Relaxed surfaces of ThCu2P2 (P-3m1)

Miller indices refer to the conventional cell with roughly a = 4.0 Å, c = 6.5 Å. A slab's termination, or an adsorbate's site, needn't be the most stable one. Unless it was free, the lattice is the bulk crystal's, which may come from another functional.

A (0001) slab (4 Cu, 4 P and 2 Th atoms), relaxed in r2SCAN+rVV10:
10
Lattice="3.9933 0 0 -1.9966 3.4583 0 0 0 26.8035" pbc="T T F"
Cu 1.997 1.153 8.095
P 0 2.306 8.37
Th 0 0 10.16
P 1.997 1.153 11.911
Cu 0 2.306 12.519
Cu 1.997 1.153 14.285
P 0 2.306 14.893
Th 0 0 16.644
P 1.997 1.153 18.434
Cu 0 2.306 18.708

A (10-11) slab (10 Cu, 10 P and 5 Th atoms), relaxed in r2SCAN+rVV10:
25
Lattice="3.9933 0 0 1.9966 7.3382 0 0 0 29.6673" pbc="T T F"
P 3.994 0.402 8.511
Cu 1.997 1.464 8.592
Th 3.993 5.765 8.767
P 1.997 3.713 8.904
Cu 3.993 2.605 9.67
Cu 1.997 7.217 10.872
P 3.993 6.138 11.57
Th 1.997 4.049 11.781
P 3.993 1.981 11.983
Cu 1.996 0.893 12.711
Cu 3.994 5.61 13.912
P 1.997 4.537 14.635
Th 3.993 2.449 14.834
P 1.997 0.361 15.032
Cu 1.996 6.626 15.756
Cu 1.997 4.005 16.956
P 3.993 2.916 17.684
Th 1.997 0.849 17.886
P 1.997 6.098 18.098
Cu 3.993 5.019 18.795
Cu 3.993 2.292 19.998
P 1.996 1.185 20.763
Th 1.997 6.471 20.9
Cu 1.996 3.434 21.076
P 3.993 4.495 21.156

A (10-12) slab (12 Cu, 12 P and 6 Th atoms), relaxed in r2SCAN+rVV10:
30
Lattice="3.9933 0 0 0 9.4725 0 0 0 28.4048" pbc="T T F"
P 1.997 2.409 7.825
Th 0 4.419 8.283
Cu 0 1.359 8.356
P 1.997 6.391 8.681
Cu 0 7.363 9.074
P 0 9.347 10.153
Cu 1.997 8.056 10.53
Th 1.997 1.901 10.675
Cu 1.997 5.187 10.77
P 0 3.944 11.099
P 1.997 6.792 12.543
Cu 0 5.534 12.876
Th 0 8.834 13.013
Cu 0 2.668 13.162
P 1.997 1.409 13.514
P 0 4.283 14.891
Cu 1.997 3.024 15.243
Th 1.997 6.33 15.392
Cu 1.997 0.157 15.529
P 0 8.372 15.862
P 1.997 1.748 17.306
Cu 0 0.504 17.635
Th 0 3.79 17.73
Cu 0 7.108 17.874
P 1.997 5.817 18.252
Cu 1.997 7.801 19.331
P 0 8.773 19.724
Cu 1.997 4.332 20.049
Th 1.997 1.273 20.122
P 0 3.282 20.58

A (10-13) slab (12 Cu, 12 P and 6 Th atoms), relaxed in r2SCAN+rVV10:
30
Lattice="3.9933 0 0 1.9966 12.2281 0 0 0 26.5097" pbc="T T F"
P 1.997 1.548 7.821
Cu 3.993 0.399 8.157
Th 3.993 3.426 8.664
P 1.997 5.29 9.43
P 1.997 10.788 9.605
Cu 3.993 6.17 10.004
Cu 3.993 9.678 9.97
Th 1.997 0.484 10.503
Cu 1.997 3.699 11.241
P 3.993 2.414 11.336
P 3.993 7.905 11.453
Cu 1.997 6.562 11.567
Th 1.997 9.807 12.372
Cu 3.993 0.785 13.123
P 3.993 11.716 13.219
P 1.997 4.921 13.291
Cu 3.993 3.624 13.387
Th 3.993 6.83 14.138
Cu 3.993 10.075 14.942
P 1.997 8.732 15.056
P 3.993 1.995 15.173
Cu 1.997 0.71 15.269
Th 1.997 3.925 16.007
Cu 1.997 6.959 16.54
Cu 1.997 10.467 16.506
P 3.993 5.849 16.904
P 3.993 11.347 17.08
Th 3.993 0.983 17.846
Cu 3.993 4.01 18.352
P 1.997 2.861 18.689
